Relaxed crystal structures

Ba2(BO3)Br (P-3m1), relaxed in r2SCAN+rVV10:
{"group": "P-3m1", "cell": {"a": 5.503, "c": 10.983}, "sites": [["Ba", "2d", "1/3", "2/3", 0.9272], ["Ba", "2d", "1/3", "2/3", 0.2999], ["Br", "2d", "1/3", "2/3", 0.6125], ["B", "2c", 0, 0, 0.1326], ["O", "6i", 0.1454, 0.2908, 0.1322]]}

Ba2(BO3)I (P-3m1), relaxed in r2SCAN+rVV10:
{"group": "P-3m1", "cell": {"a": 5.548, "c": 11.676}, "sites": [["Ba", "2d", "1/3", "2/3", 0.9313], ["Ba", "2d", "1/3", "2/3", 0.2798], ["I", "2d", "1/3", "2/3", 0.6105], ["B", "2c", 0, 0, 0.1237], ["O", "6i", 0.1445, 0.289, 0.1232]]}

Ba7SiO4(BO3)3Br (P63mc), relaxed in r2SCAN+rVV10:
{"group": "P6_3mc", "cell": {"a": 11.327, "c": 7.377}, "sites": [["Ba", "6c", 0.1345, 0.8655, 0.25], ["Ba", "6c", 0.4726, 0.5274, 0.6024], ["Ba", "2b", "1/3", "2/3", -0.0157], ["Si", "2b", "1/3", "2/3", 0.397], ["B", "6c", 0.1849, 0.8151, 0.8204], ["O", "2b", "1/3", "2/3", 0.6199], ["O", "6c", 0.2563, 0.7437, 0.3209], ["O", "6c", 0.1511, 0.8489, 0.6592], ["O", "12d", 0.3089, 0.9024, 0.9053], ["Br", "2a", 0, 0, -0.0144]]}

Ba5(BO3)3Br (P63/m), relaxed in r2SCAN:
{"group": "P6_3/m", "cell": {"a": 10.203, "c": 7.322}, "sites": [["Ba", "4f", "1/3", "2/3", -0.0126], ["Ba", "6h", 0.2421, 0.9597, 0.25], ["B", "6h", 0.4082, 0.3995, 0.25], ["O", "6h", 0.3456, 0.4934, 0.25], ["O", "6h", 0.5644, 0.464, 0.25], ["O", "6h", 0.3145, 0.2448, 0.25], ["Br", "2b", 0, 0, 0]]}

Ba5(BO3)3Br (P63), relaxed in r2SCAN+rVV10:
{"group": "P6_3", "cell": {"a": 10.032, "c": 7.474}, "sites": [["Ba", "2b", "1/3", "2/3", 0.0375], ["Ba", "2b", "1/3", "2/3", 0.55], ["Ba", "6c", 0.2584, 0.9721, 0.2957], ["B", "6c", 0.4089, 0.3919, 0.2417], ["O", "6c", 0.3329, 0.4728, 0.2769], ["O", "6c", 0.5567, 0.4477, 0.3081], ["O", "6c", 0.3429, 0.2598, 0.1392], ["Br", "2a", 0, 0, 0.0208]]}

Ba5(BO3)3Br (C2221), relaxed in r2SCAN+rVV10:
{"group": "C222_1", "cell": {"a": 10.499, "b": 14.733, "c": 8.025}, "sites": [["Ba", "4a", 0.2419, 0, 0], ["Ba", "4b", 0, 0.3594, 0.25], ["Ba", "4b", 0, 0.6385, 0.25], ["Ba", "8c", 0.1392, 0.131, 0.4344], ["B", "4a", 0.6243, 0, 0], ["B", "8c", 0.1918, 0.209, 0.03], ["O", "4a", 0.4917, 0, 0], ["O", "8c", 0.1193, 0.1487, 0.1202], ["O", "8c", 0.1399, 0.2919, 0.9854], ["O", "8c", 0.1826, 0.3126, 0.4883], ["O", "8c", 0.1871, 0.4994, 0.1514], ["Br", "4b", 0, 0.9431, 0.25]]}

Ba2H3(BH4) (P3m1), relaxed in r2SCAN+rVV10:
{"group": "P3m1", "cell": {"a": 4.464, "c": 7.447}, "sites": [["Ba", "1b", "1/3", "2/3", 0.2105], ["Ba", "1c", "2/3", "1/3", 0.8097], ["H", "1a", 0, 0, 0.0181], ["H", "1c", "2/3", "1/3", 0.1593], ["H", "1b", "1/3", "2/3", 0.8462], ["B", "1a", 0, 0, 0.5123], ["H", "1a", 0, 0, 0.6761], ["H", "3d", 0.8504, 0.1496, 0.4584]]}

Ba5(BO3)3Br (Pnma), relaxed in r2SCAN+rVV10:
{"group": "Pnma", "cell": {"a": 7.688, "b": 14.893, "c": 10.503}, "sites": [["Ba", "4c", 0.8119, 0.25, 0.4943], ["Ba", "8d", 0.2744, 0.3925, 0.3842], ["Ba", "8d", 0.0359, 0.3902, 0.7496], ["B", "4c", 0.7973, 0.25, 0.8794], ["B", "8d", 0.7998, 0.4588, 0.4353], ["O", "4c", 0.7901, 0.25, 0.7465], ["O", "4c", 0.9553, 0.25, 0.9383], ["O", "4c", 0.6426, 0.25, 0.9464], ["O", "8d", 0.9247, 0.4208, 0.3594], ["O", "8d", 0.7034, 0.531, 0.3883], ["O", "8d", 0.7706, 0.4293, 0.5597], ["Br", "4c", 1.0524, 0.25, 0.2292]]}

Ba5(BO3)3Br (P21), relaxed in r2SCAN+rVV10:
{"group": "P2_1", "cell": {"a": 9.965, "b": 7.587, "c": 9.549, "beta": 119.36}, "sites": [["Ba", "2a", 0.6653, 0.0138, 0.2882], ["Ba", "2a", 0.6417, 0.51, 0.3085], ["Ba", "2a", 1.0286, 0.2664, 0.3103], ["Ba", "2a", 0.2462, 0.0973, 0.027], ["Ba", "2a", 0.722, 0.2234, 0.6719], ["B", "2a", 0.367, 0.2364, 0.3799], ["B", "2a", 0.0032, 0.2098, 0.6183], ["B", "2a", 0.597, 0.2481, 0.9864], ["O", "2a", 0.4857, 0.2451, 0.3433], ["O", "2a", 0.3334, 0.3765, 0.4498], ["O", "2a", 0.2779, 0.0838, 0.3424], ["O", "2a", 0.8671, 0.2707, 0.4891], ["O", "2a", 0.1422, 0.2518, 0.6277], ["O", "2a", -0.0029, 0.1028, 0.7313], ["O", "2a", 0.7211, 0.3051, 0.1276], ["O", "2a", 0.4828, 0.148, 0.9896], ["O", "2a", 0.5822, 0.2942, 0.8389], ["Br", "2a", -0.088, -0.0252, 0.0113]]}
